Relaxed structures from a DFT study of these cases:
- the reaction In* + CH3COOH(g) → In(CH3COO)* + H* (on O) at a top In atom (originally bonded to 5 O) on bare bixbyite In2O3(111)
- a top In atom (originally bonded to 5 O) carrying 1 CH3COO (the surface has 1 H on its O atoms) on bare bixbyite In2O3(111)

They can include metastable forms and reference structures, such as a clean host or a free molecule. Learned potentials proposed many of the starting structures, and made any amorphous part.

A slab (C2H4In48O74), relaxed in r2SCAN+rVV10 with the first 40 atoms held:
128
Lattice="14.3236 0 0 -7.1618 12.4046 0 0 0 27.5" pbc="T T F"
O -0.072 6.263 6
O 1.769 9.211 6
O -1.705 9.331 6
O 3.417 6.011 6.369
O -3.668 6.436 6.37
O 0.243 12.359 6.369
O 10.505 0.03 6.508
O 8.788 2.981 6.468
O 1.933 3.287 6.508
O 5.347 3.3 6.468
O 7.343 6.12 6.468
O 9.039 9.083 6.508
In -0.003 8.268 6.784
In 6.966 1.944 6.857
In 9.152 5.06 6.857
In 5.36 5.396 6.857
In -1.804 5.543 6.966
In 3.259 8.071 6.965
In -1.463 11.191 6.966
In 10.611 2.016 7.104
In 3.6 2.203 7.105
In 1.517 5.307 7.093
In 7.267 8.181 7.105
In -3.327 8.433 7.094
In 1.802 11.065 7.093
In 0.326 2.225 7.333
In -5.4 11.005 7.333
In 5.066 11.575 7.333
O 1.904 0.682 7.372
O 12.775 1.308 7.37
O 6.798 10.41 7.373
O 5.116 0.781 7.595
O 11.085 4.04 7.595
O 5.277 7.579 7.595
O -0.346 4.232 7.854
O 3.665 9.989 7.854
O -3.326 10.585 7.854
O 1.596 7.308 8.069
O -1.633 7.364 8.07
O 0.03 10.133 8.069
O 7.218 2.197 8.961
O 5.461 5.048 8.958
O 8.807 5.143 8.953
O 10.515 1.813 9.235
O 3.467 2.383 9.241
O 7.497 8.21 9.222
O 1.937 4.859 9.371
O -3.906 8.294 9.366
O 1.974 11.646 9.371
O 0.299 1.987 9.463
O -5.603 11.155 9.472
O 5.276 11.683 9.47
In 10.512 3.991 9.742
In 5.337 1.311 9.783
In 12.576 1.361 9.801
In 5.608 7.123 9.75
In 6.847 10.21 9.794
In 2.03 0.844 9.869
In 0.023 4.122 9.981
In 7.153 4.129 9.997
In -3.585 10.334 9.968
In 3.571 10.329 9.969
In 1.744 6.903 10.116
In -2.036 7.433 10.12
In 0.302 10.459 10.122
In 8.704 1.144 10.194
In 3.817 4.28 10.2
In 8.981 6.976 10.171
O -0.307 6.248 10.5
O 1.871 8.993 10.475
O -1.571 9.526 10.48
O -1.941 3.409 10.553
O 5.182 9.033 10.569
O -3.284 12.376 10.587
O 6.811 0.065 10.72
O 10.856 5.879 10.709
O 3.801 6.486 10.689
O 5.536 3.114 11.029
O 8.875 3.216 10.993
O 7.136 6.091 10.956
O 7.134 10.507 11.842
O 1.534 0.978 11.925
O 12.733 0.991 11.874
O 0.305 3.95 12.139
O -3.836 10.077 12.091
O 3.495 10.684 12.084
O 3.263 4.262 12.28
O 9.215 7.495 12.342
O 9.031 0.689 12.352
In -0.305 6.015 12.637
O 1.546 6.953 12.567
O -1.891 7.571 12.582
In 2.084 9.096 12.608
In -1.75 9.653 12.617
O 0.365 10.266 12.563
In -1.615 3.003 12.748
In 10.729 6.079 12.837
In 3.721 6.257 12.828
In 5.35 9.586 12.837
In -3.839 12.214 12.823
In 7.022 0.11 12.853
In 11.047 0.193 12.963
In 8.629 9.473 12.977
In 7.15 12.333 13.043
In 1.894 2.809 13.057
In 8.936 2.878 13.096
In 7.384 6.35 13.062
In 5.152 3.261 13.213
O 3.714 1.75 13.401
O 5.58 5.369 13.35
O 3.803 8.246 13.442
O 6.98 2.157 13.515
O -1.939 4.98 13.452
O 8.996 4.977 13.473
O -1.877 11.554 13.458
O 10.894 2.254 13.575
O 6.928 8.337 13.585
O -5.481 11.348 13.922
O 5.396 11.466 13.912
O -0.046 1.95 14.028
H -0.081 2.031 14.988
O 2.013 3.802 14.989
O 4.259 3.799 15.248
C 3.091 3.921 15.673
C 2.894 4.253 17.131
H 2.223 5.107 17.228
H 2.408 3.407 17.62
H 3.845 4.459 17.615

A slab (C2H4In48O74), relaxed in r2SCAN+rVV10 with the first 40 atoms held:
128
Lattice="14.3236 0 0 -7.1618 12.4046 0 0 0 27.5" pbc="T T F"
O -0.072 6.263 6
O 1.769 9.211 6
O -1.705 9.331 6
O 3.417 6.011 6.369
O -3.668 6.436 6.37
O 0.243 12.359 6.369
O 10.505 0.03 6.508
O 8.788 2.981 6.468
O 1.933 3.287 6.508
O 5.347 3.3 6.468
O 7.343 6.12 6.468
O 9.039 9.083 6.508
In -0.003 8.268 6.784
In 6.966 1.944 6.857
In 9.152 5.06 6.857
In 5.36 5.396 6.857
In -1.804 5.543 6.966
In 3.259 8.071 6.965
In -1.463 11.191 6.966
In 10.611 2.016 7.104
In 3.6 2.203 7.105
In 1.517 5.307 7.093
In 7.267 8.181 7.105
In -3.327 8.433 7.094
In 1.802 11.065 7.093
In 0.326 2.225 7.333
In -5.4 11.005 7.333
In 5.066 11.575 7.333
O 1.904 0.682 7.372
O 12.775 1.308 7.37
O 6.798 10.41 7.373
O 5.116 0.781 7.595
O 11.085 4.04 7.595
O 5.277 7.579 7.595
O -0.346 4.232 7.854
O 3.665 9.989 7.854
O -3.326 10.585 7.854
O 1.596 7.308 8.069
O -1.633 7.364 8.07
O 0.03 10.133 8.069
O 7.22 2.2 8.959
O 5.457 5.048 8.96
O 8.807 5.138 8.95
O 10.523 1.814 9.237
O 3.469 2.385 9.238
O 7.49 8.206 9.221
O 1.936 4.861 9.369
O -3.907 8.294 9.365
O 1.974 11.654 9.361
O 0.305 1.994 9.465
O -5.601 11.142 9.467
O 5.283 11.689 9.473
In 10.51 3.991 9.74
In 2.042 0.826 9.815
In 5.342 1.311 9.781
In 12.584 1.364 9.805
In 5.584 7.114 9.776
In 6.843 10.2 9.79
In 0.017 4.137 9.968
In 7.149 4.129 10.002
In -3.583 10.332 9.97
In 3.57 10.337 9.966
In 1.765 6.904 10.134
In -2.039 7.434 10.117
In 0.305 10.46 10.118
In 8.707 1.146 10.19
In 3.821 4.29 10.207
In 8.976 6.975 10.163
O -0.314 6.246 10.493
O 1.874 9.005 10.467
O -1.571 9.527 10.48
O -1.94 3.412 10.555
O 5.174 9.035 10.561
O -3.278 12.377 10.589
O 6.818 0.063 10.717
O 10.855 5.878 10.709
O 3.799 6.459 10.758
O 7.144 6.091 10.943
O 5.537 3.097 11.034
O 8.875 3.215 10.993
O 7.128 10.494 11.839
O 1.53 0.917 11.867
O 12.756 1.011 11.892
O 0.295 3.951 12.139
O -3.839 10.077 12.094
O 3.5 10.703 12.075
O 3.24 4.193 12.257
O 9.209 7.492 12.337
O 9.041 0.698 12.351
O 1.518 6.976 12.523
In -0.318 6.045 12.63
O -1.907 7.58 12.58
In 2.091 9.101 12.603
In -1.751 9.66 12.614
O 0.364 10.272 12.565
In -1.625 3.02 12.744
In 7.036 0.1 12.847
In 10.72 6.08 12.834
In 5.34 9.571 12.837
In -3.841 12.207 12.831
In 1.878 2.743 12.884
In 11.052 0.197 12.962
In 3.645 6.201 12.985
In 8.625 9.463 12.978
In 7.148 12.314 13.032
In 8.93 2.877 13.095
In 7.373 6.343 13.051
In 5.147 3.251 13.221
O 5.591 5.347 13.299
O 3.794 8.26 13.432
O -1.882 11.568 13.449
O 3.636 1.762 13.481
O 6.974 2.139 13.511
O -1.932 4.991 13.453
O 8.999 4.973 13.471
O 10.9 2.26 13.578
O 6.928 8.333 13.59
O -5.487 11.346 13.92
O 5.402 11.473 13.913
O 0.076 1.988 14.039
O 2.931 5.403 14.895
H 0.033 1.97 15.002
O 4.438 3.768 15.299
C 3.579 4.604 15.656
C 3.245 4.693 17.125
H 2.165 4.651 17.261
H 3.574 5.666 17.495
H 3.733 3.901 17.685

A slab (C2H4In48O74), relaxed in r2SCAN+rVV10 with the first 40 atoms held:
128
Lattice="14.3236 0 0 -7.1618 12.4046 0 0 0 27.5" pbc="T T F"
O -0.072 6.263 6
O 1.769 9.211 6
O -1.705 9.331 6
O 3.417 6.011 6.369
O -3.668 6.436 6.37
O 0.243 12.359 6.369
O 10.505 0.03 6.508
O 8.788 2.981 6.468
O 1.933 3.287 6.508
O 5.347 3.3 6.468
O 7.343 6.12 6.468
O 9.039 9.083 6.508
In -0.003 8.268 6.784
In 6.966 1.944 6.857
In 9.152 5.06 6.857
In 5.36 5.396 6.857
In -1.804 5.543 6.966
In 3.259 8.071 6.965
In -1.463 11.191 6.966
In 10.611 2.016 7.104
In 3.6 2.203 7.105
In 1.517 5.307 7.093
In 7.267 8.181 7.105
In -3.327 8.433 7.094
In 1.802 11.065 7.093
In 0.326 2.225 7.333
In -5.4 11.005 7.333
In 5.066 11.575 7.333
O 1.904 0.682 7.372
O 12.775 1.308 7.37
O 6.798 10.41 7.373
O 5.116 0.781 7.595
O 11.085 4.04 7.595
O 5.277 7.579 7.595
O -0.346 4.232 7.854
O 3.665 9.989 7.854
O -3.326 10.585 7.854
O 1.596 7.308 8.069
O -1.633 7.364 8.07
O 0.03 10.133 8.069
O 7.215 2.203 8.96
O 5.438 5.045 8.969
O 8.808 5.137 8.951
O 10.516 1.813 9.234
O 3.484 2.38 9.238
O 7.483 8.213 9.23
O 1.934 4.859 9.375
O -3.913 8.289 9.352
O 1.973 11.652 9.363
O 0.31 1.992 9.472
O -5.595 11.146 9.472
O 5.282 11.685 9.466
In 2.048 0.834 9.81
In 5.353 1.303 9.764
In 12.581 1.364 9.824
In 10.52 3.987 9.752
In 5.574 7.111 9.785
In 6.845 10.213 9.821
In 7.149 4.134 9.988
In -0.011 4.152 9.964
In -3.581 10.32 9.954
In 3.575 10.342 9.969
In 1.757 6.903 10.135
In -2.049 7.437 10.114
In 0.309 10.455 10.114
In 8.713 1.147 10.192
In 3.796 4.271 10.229
In 8.97 6.975 10.162
O -0.317 6.286 10.478
O 1.877 9.002 10.474
O -1.57 9.531 10.477
O -1.941 3.404 10.573
O 5.173 9.03 10.577
O -3.252 12.363 10.577
O 6.823 0.063 10.71
O 10.846 5.884 10.707
O 3.789 6.418 10.796
O 7.132 6.086 10.945
O 5.531 3.095 11.042
O 8.862 3.216 10.992
O 1.681 0.944 11.883
O 12.731 0.976 11.88
O 7.12 10.561 11.868
O 0.307 4.061 12.083
O -3.849 10.041 12.071
O 3.486 10.712 12.078
O 3.26 4.072 12.34
O 9.2 7.493 12.337
O 9.025 0.703 12.359
O 1.519 6.977 12.543
In -0.341 6.063 12.622
O -1.923 7.587 12.582
In 2.092 9.108 12.61
In -1.751 9.658 12.609
O 0.354 10.274 12.58
In 7.035 0.098 12.835
In -1.546 2.978 12.843
In 10.711 6.063 12.835
In -3.872 12.134 12.752
In 5.335 9.608 12.856
In 11.053 0.206 12.975
In 1.739 2.773 12.955
In 3.617 6.21 12.999
In 7.377 6.37 13.047
In 8.597 9.477 12.971
In 8.942 2.877 13.094
In 14.311 0.005 13.151
In 5.214 3.333 13.189
O 5.579 5.4 13.32
O -1.944 4.989 13.446
O 3.795 8.269 13.437
O -1.911 11.589 13.42
O 6.954 2.147 13.515
O 8.972 4.973 13.471
O 10.893 2.262 13.576
O 6.917 8.348 13.589
O 3.666 1.691 13.689
O 0.07 2.013 13.944
O -5.466 11.344 13.927
O 5.385 11.475 13.943
H 3.793 1.609 14.644
O 2.994 5.411 14.938
O 4.424 3.694 15.276
C 3.597 4.561 15.666
C 3.254 4.593 17.133
H 2.182 4.434 17.255
H 3.475 5.587 17.522
H 3.811 3.842 17.685
